Relaxed structures from a DFT study of gaseous Ti(OH)4; name: tetrahydroxotitanium

They can include metastable forms and fragments. An ion may have rearranged or come apart. Learned potentials proposed many of the starting structures.

The neutral form of Ti(OH)4 (4 H, 4 O and 1 Ti atoms, singlet), relaxed in ωB97X-D3(BJ):
9
pbc="F F F"
Ti 0.002 -0.001 0
O -1.291 0.379 1.2
H -2.09 0.898 1.093
O -0.558 0.423 -1.662
H -0.835 -0.153 -2.377
O 1.483 0.961 0.371
H 1.7 1.467 1.156
O 0.371 -1.765 0.092
H 1.219 -2.21 0.129

The cation of Ti(OH)4 (4 H, 4 O and 1 Ti atoms, charge +1, doublet), relaxed in ωB97X-D3(BJ):
9
pbc="F F F"
Ti 0.118 0.042 0.146
O -1.478 0.388 0.774
H -2.054 0.993 1.254
O -0.422 0.347 -1.864
H -0.897 -0.311 -2.416
O 1.341 1.221 0.503
H 2.226 1.475 0.785
O 0.613 -1.622 0.259
H 0.554 -2.533 0.561

The anion of Ti(OH)4 (4 H, 4 O and 1 Ti atoms, charge -1, doublet), relaxed in ωB97X-D3(BJ):
9
pbc="F F F"
Ti 0.025 0.302 0.039
O -1.906 0.175 -0.101
H -2.203 -0.73 -0.227
O 0.749 1.287 -1.442
H 0.535 1.011 -2.336
O 0.519 -1.572 -0.15
H 1.455 -1.786 -0.122
O 0.554 0.904 1.784
H 0.271 0.409 2.555
